Relaxed structures: C2/m As2Te3(001) on P63/m Si3N4(10-10)

3 cells of As2Te3(001) on 4 of Si3N4(10-10), with [1-30] along [1-216]; the film is strained by +3.7% and −3.8% in the plane and +0.6% along its normal. The learned potential PET-MAD placed the film on the substrate, for up to three pairs of terminations. DFT then relaxed up to 6 Å on each side of the interface, with the rest of the substrate held and the rest of the film rigid, and the same atoms of each slab alone.

The interface (36 As, 96 N, 72 Si and 54 Te atoms), relaxed in r2SCAN+rVV10:
258
Lattice="5.8054 7.5971 0 -5.8054 7.5971 0 0 0 61.44" pbc="T T F"
N -0.723 3.792 6.597
N 2.179 3.792 6.597
N -0.723 11.389 6.597
N 2.18 11.389 6.597
N -3.63 6.566 6.715
N -0.727 6.566 6.715
N 2.175 6.566 6.715
N -0.727 14.164 6.715
Si -5.082 7.366 6.776
Si -2.179 7.366 6.776
Si 0.724 7.366 6.776
Si 3.627 7.366 6.776
N 0.725 1.39 6.898
N -2.178 8.987 6.898
N 0.725 8.987 6.898
N 3.628 8.987 6.898
Si -0.726 2.332 7.303
Si -3.629 9.929 7.303
Si -0.726 9.929 7.303
Si 2.177 9.929 7.303
Si -3.628 5.009 7.67
Si -0.725 5.009 7.67
Si 2.178 5.009 7.67
Si -0.725 12.606 7.67
N -2.177 5.274 8.625
N 0.726 5.274 8.625
N 3.629 5.274 8.625
N 0.726 12.871 8.625
N -0.725 2.349 9.059
N -3.628 9.946 9.059
N -0.725 9.946 9.059
N 2.177 9.946 9.059
Si 0.726 2.409 10.002
Si -2.177 10.006 10.002
Si 0.726 10.006 10.002
Si 3.629 10.006 10.002
Si -2.179 5.399 10.362
Si 0.724 5.399 10.362
Si 3.627 5.399 10.362
Si 0.724 12.996 10.362
N -3.63 6.233 10.804
N -0.728 6.233 10.804
N 2.175 6.233 10.804
N -0.728 13.831 10.804
N 0.725 1.015 11.02
N -2.177 3.803 11.026
N 0.725 3.803 11.026
N -2.177 8.612 11.02
N 0.725 8.612 11.02
N 3.628 8.612 11.02
N -2.177 11.4 11.026
N 0.725 11.4 11.026
Si -3.628 7.812 11.513
Si -0.726 7.812 11.513
Si 2.177 7.812 11.513
Si 5.08 7.812 11.513
Si -2.177 3.583 12.749
Si 0.726 3.583 12.749
Si -2.177 11.18 12.749
Si 0.726 11.18 12.749
N -0.726 2.776 13.248
N -3.628 7.597 13.227
N -0.726 7.597 13.227
N 2.177 7.597 13.227
N 5.08 7.597 13.227
N -3.628 10.373 13.248
N -0.726 10.373 13.248
N 2.177 10.373 13.248
N -2.177 5.169 13.449
N 0.726 5.169 13.449
N 3.628 5.169 13.449
N 0.726 12.766 13.449
Si -3.628 6.005 13.898
Si -0.726 6.005 13.898
Si 2.177 6.005 13.898
Si -0.726 13.602 13.898
Si -0.726 1.377 14.271
Si -3.628 8.974 14.271
Si -0.726 8.974 14.271
Si 2.177 8.974 14.271
N 0.726 1.406 15.219
N -2.177 9.003 15.219
N 0.726 9.003 15.219
N 3.628 9.003 15.219
N -3.628 6.191 15.621
N -0.726 6.191 15.621
N 2.177 6.191 15.621
N -0.726 13.788 15.621
Si -2.177 6.22 16.57
Si 0.726 6.22 16.57
Si 3.628 6.22 16.57
Si 0.726 13.817 16.57
Si 0.726 1.592 16.943
Si -2.177 9.189 16.943
Si 0.726 9.189 16.943
Si 3.628 9.189 16.943
N -0.726 2.428 17.392
N -3.628 10.025 17.392
N -0.726 10.025 17.392
N 2.177 10.025 17.392
N -2.177 4.821 17.593
N 0.726 4.821 17.593
N 3.628 4.821 17.593
N -5.08 7.597 17.613
N -2.177 7.597 17.613
N 0.726 7.597 17.613
N 3.628 7.597 17.613
N 0.726 12.418 17.593
Si -0.726 4.014 18.092
Si 2.177 4.014 18.092
Si -0.726 11.611 18.092
Si 2.177 11.611 18.092
Si -5.08 7.382 19.328
Si -2.177 7.382 19.328
Si 0.726 7.382 19.328
Si 3.628 7.382 19.328
N -0.724 3.799 19.814
N 2.184 3.819 19.799
N -3.63 6.579 19.842
N -0.726 6.576 19.836
N 2.178 6.581 19.843
N -0.726 11.417 19.802
N 2.171 11.404 19.815
N -0.724 14.18 19.849
N 0.729 1.383 19.975
N -2.174 8.98 20.007
N 0.726 8.976 20.003
N 3.622 8.978 19.986
Si -3.637 9.816 20.43
Si -0.719 9.819 20.441
Si -0.727 2.191 20.454
Si 2.179 9.802 20.461
Si -3.63 5.18 20.874
Si -0.724 5.176 20.867
Si 2.179 5.18 20.872
Si -0.723 12.777 20.878
N -2.177 5.199 21.818
N 0.729 5.206 21.82
N 3.632 5.206 21.838
N 0.725 12.793 21.843
N -3.659 10.027 22.137
N -0.727 2.239 22.174
N 2.183 9.924 22.194
N -0.7 10.052 22.152
Si -2.186 10.006 23.033
Si 0.73 2.343 23.114
Si 3.635 9.907 23.133
Si 0.723 9.964 23.125
Si -2.165 5.242 23.563
Si 0.722 5.252 23.569
Si 3.629 5.306 23.585
Si 0.727 12.885 23.59
N -2.172 8.459 23.749
N -0.718 6.085 24.049
N -3.617 6.069 24.059
N 2.164 6.098 24.065
N -5.017 8.473 24.077
N 0.689 8.493 24.069
N -0.721 13.714 24.084
N -2.082 3.66 24.17
N 0.635 3.663 24.194
N 3.623 8.478 24.155
N -2.219 11.289 24.191
N 0.753 11.285 24.23
Si -3.529 7.718 24.52
Si -0.802 7.733 24.507
Si 2.143 7.72 24.66
Si 5.122 7.747 24.68
As -0.776 3.231 25.588
As -2.796 10.775 25.941
As 0.872 10.725 26.044
Te -2.116 7.662 26.718
Te 1.772 7.543 27.149
Te 5.597 7.798 27.182
Te -2.86 4.178 27.372
Te -1.009 12.074 27.357
Te 0.967 4.319 27.52
As 3.478 9.034 28.709
As -4.307 9.444 29.039
As -0.392 9.241 29.184
Te -0.386 6.738 30.139
Te -4.222 6.748 30.206
Te 3.517 6.653 30.24
Te -0.381 2.64 30.723
Te 1.64 10.169 30.66
Te -2.268 10.263 30.837
As -2.293 7.754 31.929
As 1.577 7.754 31.929
As 5.447 7.754 31.929
Te -2.279 4.97 33.356
Te 1.592 4.97 33.356
Te -0.343 12.567 33.356
Te -4.225 8.559 33.889
Te -0.355 8.559 33.889
Te 3.516 8.559 33.889
As -4.215 6.098 34.876
As -0.345 6.098 34.876
As 3.525 6.099 34.876
As -0.368 2.519 36.184
As -2.303 10.116 36.184
As 1.567 10.116 36.184
Te -2.284 7.655 37.185
Te 1.586 7.655 37.185
Te 5.456 7.655 37.185
Te -2.301 3.649 37.701
Te 1.569 3.649 37.701
Te -0.366 11.246 37.701
As -4.224 8.464 39.131
As -0.354 8.464 39.131
As 3.517 8.464 39.131
Te -4.223 5.907 40.16
Te -0.353 5.907 40.16
Te 3.517 5.907 40.16
Te -0.349 1.868 40.964
Te -2.284 9.465 40.964
Te 1.586 9.465 40.964
As -2.293 6.915 41.976
As 1.577 6.915 41.976
As -0.358 14.512 41.976
Te -2.279 4.13 43.403
Te 1.592 4.13 43.403
Te -0.344 11.727 43.403
Te -4.225 7.719 43.936
Te -0.355 7.719 43.936
Te 3.516 7.719 43.936
As -0.345 5.259 44.923
As 3.525 5.259 44.923
As 1.59 12.856 44.923
As -0.368 1.679 46.231
As -2.303 9.276 46.231
As 1.567 9.276 46.231
Te -2.284 6.815 47.232
Te 1.586 6.815 47.232
Te -0.349 14.412 47.232
Te 1.569 2.809 47.748
Te -0.366 10.406 47.748
Te 3.504 10.406 47.748
As -4.224 7.625 49.178
As -0.354 7.625 49.178
As 3.517 7.625 49.178
Te -0.347 5.133 50.254
Te 3.523 5.133 50.254
Te 1.588 12.73 50.254
Te -0.347 1.047 51.017
Te -2.282 8.644 51.017
Te 1.588 8.644 51.017
As -2.285 6.154 52.079
As 1.585 6.154 52.079
As -0.35 13.751 52.079
Te -2.286 3.38 53.469
Te 1.585 3.38 53.469
Te -0.351 10.977 53.469
Te -4.215 6.939 54.076
Te -0.345 6.939 54.076
Te 3.525 6.939 54.076
As -0.349 4.482 54.945
As -2.284 12.079 54.945
As 1.587 12.079 54.945

The strained slab of C2/m As2Te3(001) alone (36 As and 54 Te atoms), relaxed in r2SCAN+rVV10:
90
Lattice="5.8054 7.5971 0 -5.8054 7.5971 0 0 0 43.2" pbc="T T F"
As -0.406 3.251 7.277
As -2.341 10.847 7.277
As 1.529 10.848 7.277
Te -0.405 0.781 8.088
Te -2.34 8.378 8.088
Te 1.529 8.378 8.088
Te -2.341 4.31 8.784
Te 1.529 4.31 8.785
Te -0.407 11.907 8.785
As -4.278 9.148 10.085
As -0.407 9.148 10.085
As 3.462 9.148 10.084
Te -4.279 6.686 11.166
Te -0.409 6.686 11.166
Te 3.462 6.686 11.165
Te -0.407 2.587 11.896
Te -2.341 10.184 11.896
Te 1.53 10.184 11.896
As -2.347 7.708 12.973
As 1.524 7.708 12.973
As 5.394 7.708 12.973
Te -2.332 4.923 14.399
Te 1.538 4.923 14.399
Te -0.397 12.521 14.399
Te -4.278 8.512 14.933
Te -0.408 8.512 14.933
Te 3.462 8.512 14.933
As -4.269 6.052 15.92
As -0.398 6.052 15.92
As 3.472 6.052 15.92
As -0.421 2.472 17.228
As -2.356 10.069 17.228
As 1.514 10.069 17.228
Te -2.338 7.608 18.229
Te 1.533 7.608 18.229
Te 5.403 7.608 18.229
Te -2.354 3.603 18.744
Te 1.516 3.603 18.744
Te -0.419 11.2 18.744
As -4.277 8.418 20.175
As -0.407 8.418 20.175
As 3.463 8.418 20.175
Te -4.277 5.861 21.203
Te -0.406 5.861 21.203
Te 3.464 5.861 21.203
Te -0.402 1.821 22.008
Te -2.337 9.418 22.008
Te 1.533 9.418 22.008
As -2.347 6.868 23.02
As 1.524 6.868 23.02
As -0.411 14.466 23.02
Te -2.332 4.084 24.446
Te 1.538 4.084 24.446
Te -0.397 11.681 24.446
Te -4.278 7.673 24.98
Te -0.408 7.673 24.98
Te 3.462 7.673 24.98
As -0.398 5.213 25.967
As 3.472 5.213 25.967
As 1.537 12.809 25.967
As -0.421 1.633 27.275
As -2.356 9.23 27.275
As 1.514 9.23 27.275
Te -2.337 6.769 28.276
Te 1.533 6.769 28.276
Te -0.402 14.366 28.276
Te 1.516 2.763 28.791
Te -0.419 10.36 28.791
Te 3.451 10.36 28.791
As -4.277 7.578 30.222
As -0.407 7.578 30.222
As 3.464 7.578 30.222
Te -0.401 5.087 31.298
Te 3.47 5.087 31.298
Te 1.535 12.684 31.298
Te -0.4 1.001 32.06
Te -2.335 8.598 32.06
Te 1.535 8.598 32.06
As -2.338 6.107 33.123
As 1.532 6.107 33.123
As -0.403 13.704 33.123
Te -2.339 3.333 34.513
Te 1.531 3.333 34.513
Te -0.404 10.931 34.513
Te -4.268 6.893 35.12
Te -0.398 6.893 35.12
Te 3.472 6.893 35.12
As -0.402 4.436 35.989
As -2.337 12.033 35.989
As 1.533 12.033 35.989
